Relaxed point defects in CuBC4N4 (P-43m)

Each is one defect in a periodic cell, named by the atoms that it adds and removes. Nearby atoms may have rearranged, and its site needn't be the most stable one. Unless it was free, the lattice is the bulk crystal's, which may come from another functional.

One interstitial Ag atom (AgB8C32Cu8N32, charge +1), relaxed in r2SCAN:
81
Lattice="10.7706 0 0 0 10.7706 0 0 0 10.7706" pbc="T T T"
Cu 10.676 0.054 0.037
Ag 2.702 0.123 0.147
N 6.529 1.112 1.115
N 9.737 4.241 1.09
N 4.19 4.296 1.121
N 1.196 6.449 1.117
N 6.44 6.502 1.096
N 4.38 9.572 1.142
N 9.634 9.667 1.143
N 0.964 1.237 1.233
C 7.213 1.771 1.774
C 9.061 3.576 1.755
C 3.518 3.671 1.829
C 1.867 7.103 1.798
C 7.106 7.176 1.762
C 3.723 8.89 1.821
C 8.942 9.001 1.788
C 1.64 1.91 1.904
B 8.151 2.669 2.674
B 2.773 7.994 2.733
B 8.007 8.092 2.683
B 2.616 2.806 2.793
C 9.062 1.746 3.578
C 7.259 3.587 3.595
C 3.677 7.094 3.646
C 8.903 7.192 3.615
C 1.87 8.947 3.613
C 7.085 9.009 3.582
C 3.522 1.844 3.659
C 1.734 3.727 3.707
N 9.736 1.08 4.243
N 6.41 9.673 4.249
N 4.198 1.135 4.279
N 6.606 4.261 4.272
N 4.381 6.451 4.301
N 9.563 6.539 4.305
N 1.197 9.637 4.257
N 1.034 4.382 4.356
Cu 5.3 0.002 5.375
Cu 5.52 5.378 5.386
Cu 10.653 5.455 5.444
Cu 0.094 10.759 5.369
N 1.195 1.11 6.465
N 6.434 1.097 6.497
N 4.383 4.298 6.472
N 9.558 4.313 6.521
N 1.008 6.531 6.529
N 6.615 6.487 6.491
N 4.203 9.68 6.507
N 9.753 9.665 6.505
C 1.868 1.791 7.117
C 3.677 3.642 7.112
C 7.102 1.764 7.168
C 8.898 3.623 7.175
C 1.715 7.177 7.176
C 7.279 7.157 7.16
C 3.534 9.01 7.175
C 9.084 8.998 7.175
B 2.774 2.725 8.008
B 8.004 2.69 8.078
B 2.631 8.079 8.075
B 8.176 8.073 8.078
C 3.723 1.813 8.903
C 8.942 1.797 8.984
C 1.871 3.601 8.965
C 7.085 3.585 9.001
C 3.533 7.182 9.009
C 9.087 7.17 9.002
C 1.699 8.992 8.985
C 7.238 8.972 8.979
N 4.374 1.131 9.588
N 9.633 1.15 9.649
N 6.541 9.624 9.633
N 1.199 4.244 9.656
N 6.412 4.251 9.668
N 4.206 6.516 9.677
N 9.756 6.5 9.668
N 1.063 9.685 9.672
Cu 0.092 5.364 10.763
Cu 5.308 5.382 10.768
Cu 5.485 10.753 10.761

One interstitial Ag atom (AgB8C32Cu8N32, charge -1), loosely relaxed in r2SCAN:
81
Lattice="10.7706 0 0 0 10.7706 0 0 0 10.7706" pbc="T T T"
Cu 5.192 5.383 0.072
Cu 10.627 0.211 0.227
Ag 3.202 1.042 0.554
N 6.656 1.007 1.002
N 9.777 4.203 0.968
N 1.228 6.389 1.024
N 4.446 9.451 1.016
N 6.41 6.489 1.103
N 9.547 9.648 1.121
N 4.035 4.411 1.268
N 0.494 1.467 1.599
C 7.345 1.67 1.658
C 9.177 3.492 1.658
C 1.876 7.054 1.716
C 3.775 8.783 1.691
C 1.665 1.781 1.784
C 7.063 7.154 1.793
C 8.87 8.993 1.8
C 3.378 3.747 1.961
B 8.259 2.589 2.572
B 2.792 7.966 2.622
B 7.945 8.098 2.713
B 2.477 2.816 2.862
C 7.334 3.532 3.446
C 9.107 1.685 3.548
C 1.885 8.925 3.5
C 3.691 7.072 3.562
C 7.001 9.013 3.597
C 3.391 1.881 3.741
C 8.851 7.228 3.677
C 1.633 3.73 3.821
N 6.674 4.22 4.103
N 4.42 6.439 4.2
N 1.209 9.592 4.163
N 9.65 1.006 4.313
N 6.32 9.676 4.26
N 4.06 1.171 4.373
N 9.517 6.606 4.393
N 0.91 4.383 4.459
Cu 5.587 5.313 5.221
Cu 0.103 10.668 5.296
Cu 5.216 0.006 5.394
Cu 10.585 5.511 5.571
N 4.426 4.238 6.299
N 1.207 1.036 6.384
N 6.667 6.404 6.382
N 6.411 1.117 6.471
N 9.811 9.563 6.471
N 4.14 9.689 6.573
N 9.488 4.391 6.658
N 0.935 6.635 6.678
C 3.728 3.572 6.938
C 1.911 1.721 6.996
C 7.323 7.058 7.078
C 9.136 8.889 7.128
C 7.057 1.791 7.159
C 8.822 3.676 7.28
C 3.45 9.083 7.28
C 1.577 7.322 7.356
B 2.888 2.612 7.856
B 8.226 7.955 8.014
B 7.923 2.699 8.134
B 2.529 8.225 8.245
C 3.91 1.653 8.597
C 2.03 3.476 8.885
C 9.145 7.041 8.912
C 7.301 8.856 8.919
C 8.856 1.801 9.039
C 6.963 3.567 9.056
C 3.455 7.268 9.104
C 1.704 9.189 9.207
N 4.529 0.984 9.327
N 9.844 6.365 9.542
N 1.362 4.147 9.556
N 6.614 9.524 9.566
N 9.552 1.151 9.704
N 6.278 4.223 9.724
N 4.142 6.557 9.711
N 1.144 9.916 9.922
Cu 0.204 5.246 10.64
Cu 5.533 10.667 10.679

One interstitial Ag atom (AgB8C32Cu8N32, charge -3), loosely relaxed in r2SCAN:
81
Lattice="10.7706 0 0 0 10.7706 0 0 0 10.7706" pbc="T T T"
Cu 10.685 5.651 0.224
Cu 5.712 10.583 0.236
C 1.16 1.565 0.613
N 4.271 4.216 0.863
N 6.457 6.427 1.019
N 9.529 9.531 1.009
N 4.362 9.716 1.234
N 0.223 1.391 1.308
N 9.645 4.476 1.307
N 1.038 6.747 1.275
N 6.889 0.818 1.392
C 7.124 7.042 1.74
C 8.915 8.86 1.725
C 3.818 3.743 1.843
C 9.096 3.679 1.941
C 1.787 7.346 1.923
C 3.682 9.083 1.925
C 7.487 1.627 1.965
B 8.033 7.947 2.652
B 8.283 2.674 2.838
B 2.774 8.172 2.835
B 3.229 3.148 3.074
C 3.764 1.878 3.636
C 8.953 7.074 3.579
C 7.126 8.846 3.571
C 7.252 3.512 3.692
C 2.071 3.82 3.729
C 3.655 7.169 3.674
C 9.209 1.841 3.798
C 1.901 9.059 3.801
N 4.186 0.867 4.071
N 1.162 4.357 4.246
N 6.49 4.136 4.301
N 4.274 6.406 4.288
N 9.626 6.465 4.298
N 6.459 9.494 4.262
N 9.791 1.133 4.501
N 1.194 9.658 4.495
Cu 5.343 10.671 5.274
Cu 5.285 5.177 5.369
Cu 0.015 5.383 5.374
Cu 0.029 10.681 5.592
N 6.503 1.123 6.196
N 9.675 4.269 6.442
N 6.459 6.334 6.402
N 1.036 6.57 6.483
N 9.572 9.549 6.496
N 4.28 9.669 6.5
N 4.246 4.174 6.616
N 1.024 0.979 6.839
C 7.082 1.831 6.905
C 8.972 3.573 7.043
C 7.109 7 7.09
C 1.719 7.239 7.137
C 8.873 8.873 7.125
C 3.374 3.69 7.229
C 3.553 9.053 7.16
C 1.52 1.916 7.341
B 7.972 2.689 7.879
B 2.204 3.097 7.973
B 7.981 7.926 8.007
B 2.626 8.145 8.054
C 8.778 1.692 8.797
C 7.119 3.664 8.77
C 1.434 4.005 8.887
C 3.543 7.228 8.948
C 8.894 7.109 8.989
C 7.088 8.741 9.009
C 1.694 9.027 8.968
N 9.378 0.937 9.436
N 5.852 1.234 9.38
N 6.547 4.424 9.43
N 0.862 4.722 9.618
N 4.252 6.568 9.583
N 0.983 9.653 9.635
C 4.717 1.302 9.694
N 9.501 6.65 9.86
N 6.554 9.28 9.883
Ag 2.755 1.862 10.071
Cu 5.37 5.388 10.581
Cu 10.502 10.683 10.626

One interstitial Ag atom (AgB8C32Cu8N32, charge -2, atomic moments summing to 0.7 μB), loosely relaxed in r2SCAN:
81
Lattice="10.7706 0 0 0 10.7706 0 0 0 10.7706" pbc="T T T"
Cu 10.684 5.648 0.222
Cu 5.702 10.591 0.224
C 1.137 1.6 0.648
N 4.301 4.279 0.89
N 6.465 6.425 1.013
N 9.544 9.542 1.028
N 4.36 9.736 1.24
N 0.198 1.427 1.34
N 9.644 4.488 1.323
N 1.049 6.743 1.27
N 6.878 0.837 1.378
C 7.135 7.041 1.728
C 8.926 8.864 1.733
C 3.789 3.753 1.799
C 1.796 7.348 1.916
C 3.69 9.087 1.925
C 7.486 1.634 1.959
C 9.093 3.689 1.953
B 8.04 7.945 2.647
B 8.281 2.675 2.841
B 2.78 8.172 2.83
B 3.157 3.108 2.999
C 3.75 1.868 3.602
C 8.957 7.07 3.577
C 7.125 8.836 3.567
C 7.238 3.507 3.69
C 2.015 3.793 3.695
C 3.657 7.159 3.666
C 9.203 1.843 3.806
C 1.908 9.056 3.8
N 4.235 0.933 4.102
N 6.471 4.131 4.294
N 1.159 4.344 4.263
N 4.266 6.388 4.28
N 9.627 6.453 4.291
N 6.452 9.479 4.256
N 9.798 1.144 4.51
N 1.209 9.667 4.493
Cu 5.352 10.662 5.273
Cu 5.293 5.184 5.379
Cu 0.013 5.381 5.378
Cu 0.039 10.682 5.591
N 6.486 1.119 6.201
N 9.674 4.255 6.438
N 6.45 6.332 6.415
N 1.043 6.554 6.478
N 9.578 9.547 6.488
N 4.257 9.667 6.485
N 4.233 4.146 6.579
N 1.032 0.981 6.839
C 7.078 1.819 6.906
C 8.973 3.559 7.04
C 7.106 7.004 7.092
C 1.706 7.236 7.138
C 8.878 8.873 7.118
C 3.386 3.664 7.226
C 3.535 9.055 7.152
C 1.535 1.901 7.363
B 7.973 2.675 7.878
B 2.226 3.079 7.992
B 7.986 7.93 8.006
B 2.609 8.15 8.052
C 8.781 1.687 8.804
C 7.118 3.66 8.758
C 1.469 3.984 8.921
C 3.537 7.237 8.94
C 8.904 7.108 8.98
C 7.095 8.749 9.009
C 1.695 9.039 8.975
N 9.385 0.941 9.45
N 5.83 1.247 9.375
N 6.542 4.424 9.407
N 4.248 6.574 9.568
C 4.7 1.333 9.695
N 0.904 4.687 9.668
N 1.004 9.677 9.651
N 9.521 6.635 9.837
N 6.553 9.294 9.874
Ag 2.745 1.814 10.133
Cu 5.386 5.405 10.562
Cu 10.52 10.691 10.654

One interstitial Ag atom (AgB8C32Cu8N32, atomic moments summing to 0.7 μB), relaxed in r2SCAN:
81
Lattice="10.7706 0 0 0 10.7706 0 0 0 10.7706" pbc="T T T"
Cu 5.212 5.394 0.06
Cu 10.619 0.189 0.202
Ag 3.187 0.932 0.58
N 6.606 1.024 1.007
N 9.776 4.188 0.994
N 1.224 6.382 1.033
N 4.391 9.504 0.986
N 6.404 6.495 1.122
N 4.09 4.378 1.247
N 9.541 9.667 1.156
N 0.594 1.42 1.525
C 7.286 1.689 1.666
C 9.126 3.507 1.668
C 1.876 7.057 1.711
C 3.737 8.832 1.673
C 1.706 1.8 1.827
C 7.063 7.155 1.809
C 8.869 8.996 1.821
C 3.422 3.731 1.94
B 8.204 2.602 2.579
B 2.788 7.974 2.614
B 7.95 8.087 2.732
B 2.509 2.803 2.845
C 9.071 1.691 3.535
C 7.288 3.534 3.462
C 3.698 7.084 3.543
C 1.891 8.932 3.497
C 7.011 9 3.621
C 3.435 1.883 3.745
C 8.861 7.209 3.68
C 1.628 3.707 3.782
N 6.627 4.22 4.12
N 4.403 6.437 4.194
N 1.211 9.594 4.161
N 9.68 1.016 4.251
N 6.33 9.67 4.277
N 4.114 1.183 4.374
N 0.952 4.379 4.442
N 9.538 6.584 4.382
Cu 5.556 5.314 5.249
Cu 0.095 10.672 5.285
Cu 5.259 0.01 5.414
Cu 10.646 5.508 5.546
N 4.4 4.22 6.311
N 1.195 1.034 6.382
N 6.639 6.401 6.389
N 9.79 9.565 6.444
N 6.415 1.128 6.493
N 9.53 4.38 6.629
N 4.145 9.713 6.577
N 0.958 6.631 6.666
C 1.893 1.712 7.011
C 3.719 3.549 6.962
C 7.31 7.049 7.074
C 9.127 8.88 7.101
C 7.068 1.804 7.171
C 8.854 3.678 7.255
C 1.597 7.32 7.345
C 3.462 9.093 7.279
B 2.849 2.615 7.881
B 8.224 7.945 7.996
B 7.94 2.726 8.122
B 2.543 8.223 8.235
C 3.83 1.668 8.705
C 1.987 3.493 8.882
C 9.14 7.031 8.899
C 7.31 8.845 8.913
C 8.867 1.821 9.03
C 6.992 3.602 9.043
C 3.463 7.268 9.101
C 1.713 9.181 9.203
N 4.494 0.979 9.369
N 1.32 4.151 9.564
N 9.825 6.365 9.553
N 6.639 9.513 9.575
N 9.551 1.171 9.702
N 6.305 4.257 9.709
N 4.141 6.562 9.721
N 1.143 9.898 9.919
Cu 0.185 5.254 10.66
Cu 5.565 10.651 10.659

One interstitial Cl atom (B8C32ClCu8N32, charge -1), loosely relaxed in r2SCAN:
81
Lattice="10.7706 0 0 0 10.7706 0 0 0 10.7706" pbc="T T T"
Cl 3.261 0.012 0.006
Cu 10.33 0.001 0.001
Cu 0.114 5.384 -0.001
Cu 5.21 5.385 -0.001
Cu 5.5 10.762 0.007
N 4.099 4.127 0.964
N 6.516 1.132 1.124
N 9.758 4.289 1.121
N 1.231 6.544 1.092
N 9.279 9.62 1.143
N 0.581 1.178 1.168
N 6.402 6.268 1.269
C 3.42 3.431 1.597
C 1.4 1.756 1.748
C 1.919 7.206 1.749
N 5.11 9.101 1.678
C 7.23 1.778 1.772
C 9.09 3.597 1.767
C 8.699 8.912 1.854
C 7.031 6.958 1.956
C 4.078 8.726 2.053
B 2.505 2.555 2.553
B 8.175 2.669 2.666
B 2.834 8.037 2.741
B 7.919 7.94 2.829
C 3.423 1.594 3.422
C 1.752 3.541 3.547
C 9.092 1.77 3.593
C 7.287 3.594 3.593
C 1.925 9.031 3.576
C 3.574 7.044 3.73
C 8.971 7.098 3.664
C 7.04 8.816 3.818
N 4.102 0.961 4.117
N 1.239 9.691 4.238
N 9.761 1.127 4.286
N 1.169 4.246 4.258
N 6.636 4.27 4.271
N 9.73 6.478 4.281
N 4.32 6.416 4.353
N 6.412 9.5 4.51
Cu 0.108 0 5.386
Cu 0.112 5.385 5.385
Cu 5.575 5.384 5.386
Cu 5.209 10.769 5.385
N 6.406 1.27 6.259
N 4.319 4.353 6.419
N 1.239 1.079 6.542
N 9.731 4.288 6.488
N 1.171 6.521 6.512
N 6.633 6.498 6.503
N 9.755 9.649 6.487
N 4.099 9.806 6.649
C 7.034 1.955 6.952
C 3.573 3.727 7.046
C 8.97 3.67 7.105
C 1.925 1.738 7.204
C 1.75 7.229 7.223
C 7.285 7.175 7.18
C 9.087 9.004 7.18
C 3.421 9.174 7.345
B 7.917 2.829 7.94
B 2.838 2.733 8.036
B 8.173 8.101 8.105
B 2.502 8.216 8.217
C 4.085 2.045 8.719
C 7.032 3.813 8.815
C 8.697 1.856 8.915
C 1.927 3.566 9.03
C 9.093 7.176 9.005
C 1.401 9.017 9.025
C 7.226 8.988 9.001
N 5.121 1.672 9.088
C 3.417 7.337 9.172
N 6.404 4.504 9.501
N 9.278 1.149 9.625
N 0.588 9.598 9.609
N 6.51 9.631 9.65
N 1.24 4.228 9.688
N 9.762 6.485 9.65
N 4.095 6.64 9.805

One interstitial Cl atom (B8C32ClCu8N32, charge +1), loosely relaxed in r2SCAN:
81
Lattice="10.7706 0 0 0 10.7706 0 0 0 10.7706" pbc="T T T"
Cu 0.01 0.118 0.116
Cu 5.275 5.378 0.11
N 6.96 0.861 0.862
N 4.524 9.157 0.864
N 9.736 4.226 1.033
N 1.15 6.411 1.047
N 6.496 6.496 1.138
N 9.657 9.667 1.137
Cl 4.151 1.177 1.23
N 0.844 1.357 1.344
N 4.043 4.528 1.334
C 7.461 1.599 1.598
C 3.783 8.668 1.605
C 9.091 3.555 1.719
C 1.821 7.054 1.736
C 7.117 7.209 1.805
C 8.945 9.042 1.802
C 1.527 2.02 2.006
C 3.376 3.851 1.998
B 8.194 2.594 2.591
B 2.785 7.952 2.603
B 7.975 8.182 2.712
B 2.456 2.935 2.919
C 7.175 3.458 3.442
C 1.931 8.984 3.447
C 9.09 1.723 3.557
C 3.66 7.065 3.57
C 7.02 9.129 3.555
C 8.835 7.314 3.711
C 3.363 2.014 3.848
C 1.55 3.848 3.83
N 6.517 4.137 4.112
N 1.256 9.647 4.115
N 9.738 1.038 4.228
N 4.353 6.422 4.237
N 6.336 9.811 4.195
N 9.472 6.677 4.438
N 4.023 1.352 4.534
N 0.886 4.515 4.501
Cu 5.497 5.28 5.285
Cu 0.103 10.657 5.285
Cu 5.261 0.125 5.376
Cu 10.554 5.607 5.603
N 1.159 1.033 6.429
N 4.354 4.224 6.429
N 6.576 6.408 6.434
N 9.742 9.582 6.429
N 6.484 1.157 6.485
N 4.231 9.672 6.486
N 9.487 4.436 6.68
N 0.957 6.673 6.681
C 1.828 1.722 7.074
C 3.662 3.559 7.074
C 7.229 7.089 7.104
C 9.063 8.927 7.101
C 7.115 1.815 7.198
C 3.574 9.043 7.202
C 8.848 3.708 7.312
C 1.681 7.312 7.317
B 2.791 2.595 7.971
B 8.152 8.004 8.008
B 7.982 2.71 8.172
B 2.677 8.179 8.179
C 3.788 1.603 8.702
C 9.065 7.096 8.929
C 7.235 8.92 8.928
C 8.948 1.797 9.031
C 1.935 3.453 8.991
C 3.587 7.206 9.032
C 7.033 3.552 9.123
C 1.832 9.124 9.133
N 4.527 0.866 9.2
N 1.261 4.126 9.65
N 9.742 6.419 9.58
N 6.565 9.583 9.594
N 9.659 1.133 9.658
N 4.251 6.492 9.655
N 6.355 4.195 9.807
N 1.19 9.805 9.817
Cu 0.101 5.283 10.658
Cu 5.419 10.69 10.736

One interstitial Cl atom (B8C32ClCu8N32, atomic moments summing to 1 μB), loosely relaxed in r2SCAN:
81
Lattice="10.7706 0 0 0 10.7706 0 0 0 10.7706" pbc="T T T"
Cu 10.769 0.115 0.115
Cu 5.274 5.384 0.11
N 7.001 0.854 0.857
N 4.531 9.126 0.856
N 9.744 4.236 1.045
N 1.145 6.403 1.053
N 6.48 6.505 1.136
N 9.642 9.679 1.14
Cl 4.16 1.184 1.226
N 4.035 4.539 1.344
N 0.832 1.361 1.351
C 7.488 1.596 1.597
C 3.787 8.647 1.6
C 9.099 3.564 1.73
C 1.817 7.048 1.74
C 7.112 7.211 1.803
C 8.938 9.044 1.806
C 1.517 2.023 2.012
C 3.37 3.859 2.007
B 8.2 2.599 2.596
B 2.783 7.947 2.605
B 7.968 8.183 2.714
B 2.455 2.933 2.922
C 7.179 3.46 3.447
C 1.926 8.976 3.453
C 7.012 9.138 3.545
C 9.096 1.734 3.567
C 3.654 7.059 3.575
C 8.831 7.319 3.719
C 1.551 3.847 3.833
C 3.361 2.019 3.859
N 6.527 4.141 4.121
N 1.247 9.63 4.126
N 9.745 1.049 4.238
N 4.345 6.415 4.244
N 6.322 9.827 4.173
N 9.467 6.682 4.448
N 4.02 1.358 4.546
N 0.886 4.514 4.505
Cu 5.496 5.279 5.284
Cu 0.104 10.663 5.283
Cu 5.265 0.119 5.384
Cu 10.548 5.611 5.609
N 1.15 1.043 6.419
N 4.346 4.234 6.422
N 6.589 6.395 6.419
N 9.755 9.566 6.409
N 6.47 1.156 6.495
N 4.229 9.685 6.501
N 9.48 4.444 6.686
N 0.946 6.681 6.684
C 1.82 1.731 7.065
C 3.654 3.566 7.067
C 7.243 7.076 7.09
C 9.076 8.912 7.082
C 7.109 1.815 7.203
C 3.571 9.048 7.21
C 8.841 3.716 7.319
C 1.671 7.319 7.322
B 2.785 2.6 7.962
B 8.169 7.988 7.99
B 7.976 2.712 8.177
B 2.672 8.183 8.185
C 3.787 1.6 8.674
C 9.079 7.081 8.912
C 7.255 8.905 8.907
C 8.943 1.8 9.034
C 1.929 3.455 8.984
C 3.586 7.211 9.037
C 7.025 3.542 9.138
C 1.842 9.134 9.147
N 4.529 0.858 9.159
N 1.251 4.131 9.637
N 9.756 6.403 9.563
N 6.586 9.569 9.573
N 9.649 1.136 9.67
N 4.25 6.503 9.668
N 6.341 4.173 9.83
N 1.213 9.82 9.839
Cu 0.102 5.281 10.661
Cu 5.449 10.682 10.706

One interstitial Li atom (B8C32Cu8LiN32, charge +1), loosely relaxed in r2SCAN:
81
Lattice="10.7706 0 0 0 10.7706 0 0 0 10.7706" pbc="T T T"
Cu 5.399 5.382 0.002
Cu 10.757 5.386 0
Li 2.695 10.758 0.003
Cu 5.402 10.767 0.007
N 1.245 1.074 1.082
N 6.456 1.123 1.126
N 9.656 4.247 1.096
N 4.278 4.289 1.123
N 1.104 6.477 1.122
N 6.506 6.516 1.098
N 9.708 9.645 1.121
N 4.155 9.679 1.083
C 1.839 1.783 1.788
C 7.137 1.784 1.788
C 3.61 3.632 1.804
C 8.983 3.583 1.764
C 1.768 7.134 1.807
C 7.178 7.184 1.765
C 3.55 8.978 1.788
C 9.025 8.986 1.782
B 2.708 2.728 2.731
B 8.067 2.691 2.691
B 2.664 8.049 2.731
B 8.09 8.085 2.688
C 3.613 1.806 3.639
C 8.98 1.766 3.588
C 1.76 3.617 3.615
C 7.164 3.605 3.606
C 3.613 7.157 3.612
C 8.989 7.171 3.606
C 1.763 8.966 3.644
C 7.177 9.008 3.586
N 4.281 1.124 4.296
N 9.653 1.1 4.254
N 1.084 4.282 4.279
N 6.501 4.276 4.277
N 4.292 6.493 4.273
N 9.652 6.5 4.278
N 1.099 9.65 4.302
N 6.505 9.677 4.251
Cu 5.401 0.002 5.383
Cu 10.758 0.009 5.392
Cu 5.403 5.39 5.386
Cu 10.752 5.388 5.388
N 1.111 1.132 6.477
N 6.505 1.096 6.516
N 4.299 4.277 6.495
N 9.654 4.273 6.497
N 1.095 6.489 6.495
N 6.508 6.503 6.495
N 4.288 9.643 6.473
N 9.655 9.677 6.519
C 1.778 1.813 7.135
C 3.623 8.959 7.13
C 7.177 1.763 7.183
C 3.623 3.613 7.16
C 8.991 3.602 7.168
C 1.775 7.152 7.157
C 7.171 7.174 7.167
C 8.983 9.007 7.182
B 2.716 8.046 8.044
B 2.678 2.729 8.052
B 8.089 2.687 8.083
B 8.069 8.088 8.085
C 3.553 1.779 8.984
C 9.025 1.784 8.985
C 1.772 3.642 8.968
C 7.175 3.582 9.009
C 3.62 7.133 8.961
C 8.981 7.182 9.002
C 1.837 8.981 8.988
C 7.129 8.989 8.985
N 9.708 1.122 9.644
N 1.105 4.299 9.65
N 4.284 6.476 9.646
N 6.448 9.651 9.645
N 4.145 1.07 9.691
N 6.502 4.247 9.677
N 9.654 6.515 9.669
N 1.235 9.685 9.692
Cu 10.759 -0.001 10.769

One interstitial Li atom (B8C32Cu8LiN32, charge -1), loosely relaxed in r2SCAN:
81
Lattice="10.7706 0 0 0 10.7706 0 0 0 10.7706" pbc="T T T"
Cu 10.636 10.62 0.102
N 6.628 1.134 0.971
N 0.891 1.166 1.028
N 4.196 4.236 0.953
N 4.342 9.675 1.035
N 9.656 4.373 1.086
N 1.137 6.611 1.07
N 6.487 6.408 1.18
N 9.568 9.546 1.233
Li 4.232 2.167 1.443
C 3.14 3.963 1.429
C 1.354 2.151 1.466
C 7.292 1.778 1.669
C 9.028 3.66 1.747
C 1.829 7.254 1.74
C 3.683 9.019 1.723
C 7.141 7.046 1.891
C 8.925 8.868 1.918
B 1.974 3.355 2.086
B 8.156 2.69 2.635
B 2.766 8.133 2.662
B 8.048 7.93 2.826
C 4.418 1.377 3.264
C 1.53 3.835 3.429
C 9.067 1.778 3.548
C 3.679 7.193 3.546
C 7.224 3.572 3.558
C 1.88 9.04 3.606
C 8.986 7.015 3.697
C 7.172 8.794 3.808
N 9.718 1.113 4.237
N 6.56 4.244 4.227
N 4.341 6.503 4.2
N 4.545 0.855 4.3
N 1.2 9.685 4.286
N 9.653 6.376 4.395
N 1.13 4.24 4.452
N 6.553 9.412 4.568
Cu 5.433 5.366 5.307
Cu 0.065 0.024 5.367
Cu 10.749 5.31 5.549
Cu 5.436 10.559 5.617
N 4.317 4.287 6.446
N 6.541 6.47 6.444
N 1.161 1.122 6.503
N 9.708 9.663 6.455
N 9.648 4.194 6.607
N 1.022 6.446 6.646
N 6.507 0.935 6.672
N 4.243 9.565 6.674
C 3.627 3.647 7.12
C 7.194 7.16 7.107
C 9.015 9.002 7.106
C 1.819 1.816 7.155
C 7.152 1.679 7.28
C 8.99 3.499 7.257
C 1.702 7.105 7.311
C 3.516 8.93 7.313
B 8.086 8.099 8.012
B 2.7 2.771 8.052
B 8.073 2.599 8.153
B 2.613 8.014 8.209
C 1.774 3.713 8.919
C 7.142 9.024 8.877
C 8.945 1.637 9.037
C 3.597 1.882 9.018
C 7.189 3.543 9.042
C 8.986 7.217 8.966
C 3.587 7.118 9.057
C 1.703 8.89 9.141
N 6.467 9.703 9.527
N 1.106 4.388 9.582
N 4.359 6.491 9.649
N 9.547 0.876 9.668
N 4.264 1.24 9.717
N 6.541 4.256 9.684
N 9.654 6.573 9.659
N 1.012 9.536 9.808
Cu 5.433 0.033 10.688
Cu 5.433 5.368 10.762
Cu 0.031 5.467 10.76

One interstitial Li atom (B8C32Cu8LiN32, charge -3), loosely relaxed in r2SCAN:
81
Lattice="10.7706 0 0 0 10.7706 0 0 0 10.7706" pbc="T T T"
Cu 5.34 0.052 0.175
Li 2.506 2.655 0.197
Cu 10.746 5.419 0.191
N 4.2 4.179 0.765
N 1.131 1.151 0.88
N 6.416 6.49 0.919
N 9.601 9.684 0.878
N 6.556 1.104 1.213
N 1.099 6.57 1.232
N 9.638 4.315 1.296
N 4.307 9.668 1.314
C 8.911 9.026 1.539
C 7.078 7.188 1.567
C 3.843 3.824 1.841
C 7.201 1.778 1.9
C 1.791 7.207 1.907
C 9.029 3.58 1.95
C 3.592 9.042 1.976
C 1.147 1.239 2.059
B 8.006 8.11 2.449
B 8.099 2.67 2.837
B 2.676 8.11 2.852
B 3.321 3.314 3.118
C 8.925 7.204 3.352
C 7.127 9 3.405
C 3.929 2.1 3.735
C 7.198 3.63 3.702
C 2.122 3.963 3.72
C 3.607 7.208 3.748
C 8.942 1.735 3.78
C 1.71 8.954 3.763
N 9.584 6.559 4.053
N 4.41 1.145 4.216
N 1.177 4.481 4.178
N 6.507 9.629 4.155
N 6.561 4.371 4.324
N 4.315 6.557 4.394
N 0.957 9.534 4.423
N 9.533 1.018 4.47
Cu 10.668 5.471 5.186
Cu 5.418 10.712 5.308
Cu 5.407 5.41 5.469
Cu 10.672 10.689 5.545
N 9.556 4.35 6.255
N 0.928 6.622 6.344
N 4.312 9.577 6.368
N 6.573 0.976 6.462
N 1.121 0.961 6.585
N 4.4 4.228 6.587
N 6.512 6.508 6.596
N 9.579 9.586 6.672
C 8.958 3.639 6.945
C 1.69 7.19 7.003
C 3.601 8.928 7.011
C 2.077 1.451 7.055
C 7.209 1.737 7.06
C 3.915 3.275 7.071
C 7.123 7.15 7.342
C 8.918 8.95 7.38
B 3.285 2.068 7.679
B 8.117 2.714 7.899
B 2.666 8.03 7.906
B 7.992 8.057 8.292
C 9.053 1.825 8.797
C 7.221 3.621 8.825
C 3.579 7.103 8.789
C 1.79 8.943 8.843
C 1.132 4.184 8.909
C 3.739 1.593 8.993
C 7.055 8.999 9.149
C 8.907 7.141 9.198
N 9.676 1.1 9.45
N 4.299 6.476 9.443
N 6.571 4.299 9.501
N 1.1 9.595 9.505
N 9.615 6.462 9.817
N 6.371 9.716 9.755
N 4.061 1.253 10.088
N 1.222 4.083 10.086
Cu 10.76 10.747 10.535
Cu 5.374 5.352 10.552
